Relaxed structures: F-43m ZnTe(110) on Pnma LaInO3(001)

2 cells of ZnTe(110) on 1 of LaInO3(001), with [001] along [100]; the film is strained by −2.4% and −4.4% in the plane and +2.5% along its normal. The learned potential PET-MAD placed the film on the substrate, for up to three pairs of terminations. DFT then relaxed up to 6 Å on each side of the interface, with the rest of the substrate held and the rest of the film rigid, and the same atoms of each slab alone.

The interface (14 In, 14 La, 42 O, 18 Te and 18 Zn atoms), relaxed in r2SCAN+rVV10:
106
Lattice="5.9405 0 0 0 8.2268 0 0 0 51.84" pbc="T T F"
O 2 0.188 6.577
O 1.998 3.937 6.574
O 0.218 6.17 7.029
La 2.643 6.176 7.329
La 3.077 2.068 7.355
In 0.108 4.127 7.48
In 0.109 8.217 7.482
O 5.572 2.055 7.748
O 4.167 4.569 8.493
O 4.176 7.763 8.501
O 1.103 4.466 9.338
O 1.112 7.859 9.334
O 2.683 2.055 9.626
La 5.608 6.168 10.149
In 2.987 4.122 10.274
In 2.99 8.218 10.274
La 0.331 2.059 10.39
O 3.254 6.169 10.921
O 4.741 0.528 11.42
O 4.739 3.587 11.421
O 1.791 0.496 12.022
O 1.791 3.617 12.022
O 0.27 6.17 12.489
In 0 0 13.143
La 3.288 2.057 13.053
In 0 4.113 13.143
La 2.652 6.17 13.232
O 5.67 2.057 13.797
O 4.149 4.61 14.263
O 4.149 7.731 14.263
O 1.179 4.61 14.884
O 1.179 7.731 14.884
O 2.7 2.057 15.351
La 5.622 6.17 15.915
In 2.97 0 16.005
In 2.97 4.113 16.005
La 0.318 2.057 16.094
O 3.241 6.17 16.659
O 4.761 0.496 17.125
O 4.761 3.617 17.125
O 1.791 0.496 17.746
O 1.791 3.617 17.746
O 0.27 6.17 18.212
La 3.288 2.057 18.777
In 0 0 18.866
In 0 4.113 18.866
La 2.652 6.17 18.956
O 5.67 2.057 19.521
O 4.149 4.61 19.987
O 4.149 7.731 19.987
O 1.255 4.583 20.584
O 1.256 7.756 20.583
O 2.718 2.057 21.193
La 5.637 6.17 21.568
In 3.001 0.003 21.766
La 0.289 2.058 21.828
In 3.001 4.11 21.767
O 3.217 6.17 22.398
O 4.982 0.171 22.578
O 4.982 3.943 22.58
O 2.005 0.391 23.72
O 2.004 3.72 23.721
O 0.439 6.17 24.035
O 5.543 2.056 24.445
In 0.017 4.129 24.453
In 0.018 8.21 24.451
La 2.911 6.167 24.666
La 3.251 2.054 24.923
O 4.206 4.331 25.683
O 4.207 7.997 25.681
Te 0.798 2.037 27.37
Zn 5.122 4.188 27.421
Te 0.919 6.149 27.408
Zn 5.124 8.114 27.419
Zn 2.138 2.028 29.593
Te 3.75 4.072 29.624
Te 3.751 8.213 29.624
Zn 2.2 6.142 29.674
Te 0.798 2.027 31.836
Zn 5.168 4.072 31.825
Te 0.775 6.141 31.847
Zn 5.167 8.209 31.825
Zn 2.202 2.026 34.035
Te 3.763 4.084 34.035
Zn 2.202 6.139 34.035
Te 3.763 8.197 34.035
Te 0.793 2.027 36.24
Zn 5.173 4.083 36.24
Te 0.793 6.14 36.24
Zn 5.173 8.196 36.24
Zn 2.202 2.026 38.445
Te 3.763 4.084 38.445
Zn 2.202 6.139 38.445
Te 3.763 8.197 38.445
Zn 5.193 4.087 40.608
Zn 5.193 8.2 40.608
Te 0.822 2.031 40.678
Te 0.822 6.144 40.678
Te 3.762 4.092 42.797
Te 3.762 8.206 42.797
Zn 2.176 2.035 42.959
Zn 2.176 6.149 42.959
Zn 5.667 4.093 44.506
Zn 5.667 8.206 44.506
Te 0.99 2.037 45.293
Te 0.99 6.15 45.293

The strained slab of F-43m ZnTe(110) alone (18 Te and 18 Zn atoms), relaxed in r2SCAN+rVV10:
36
Lattice="5.9405 0 0 0 8.2268 0 0 0 32" pbc="T T F"
Te 0.997 2.029 6.949
Te 0.997 6.142 6.949
Zn 5.673 4.085 7.737
Zn 5.673 8.199 7.737
Zn 2.185 2.032 9.283
Zn 2.185 6.146 9.283
Te 3.77 4.088 9.446
Te 3.771 8.202 9.446
Te 0.832 2.024 11.566
Zn 5.203 4.08 11.63
Te 0.833 6.136 11.566
Zn 5.204 8.194 11.63
Zn 2.215 2.018 13.794
Te 3.776 4.075 13.794
Zn 2.215 6.131 13.794
Te 3.776 8.189 13.794
Te 0.806 2.019 15.999
Zn 5.186 4.075 15.999
Te 0.806 6.132 15.999
Zn 5.186 8.188 15.999
Zn 2.215 2.018 18.204
Te 3.776 4.075 18.204
Zn 2.215 6.131 18.204
Te 3.776 8.189 18.204
Te 0.835 2.023 20.437
Zn 5.206 4.078 20.367
Te 0.835 6.136 20.437
Zn 5.206 8.192 20.367
Te 3.775 4.084 22.556
Te 3.775 8.198 22.556
Zn 2.19 2.027 22.718
Zn 2.19 6.141 22.718
Zn 5.68 4.085 24.265
Zn 5.68 8.198 24.265
Te 1.003 2.029 25.052
Te 1.003 6.142 25.052
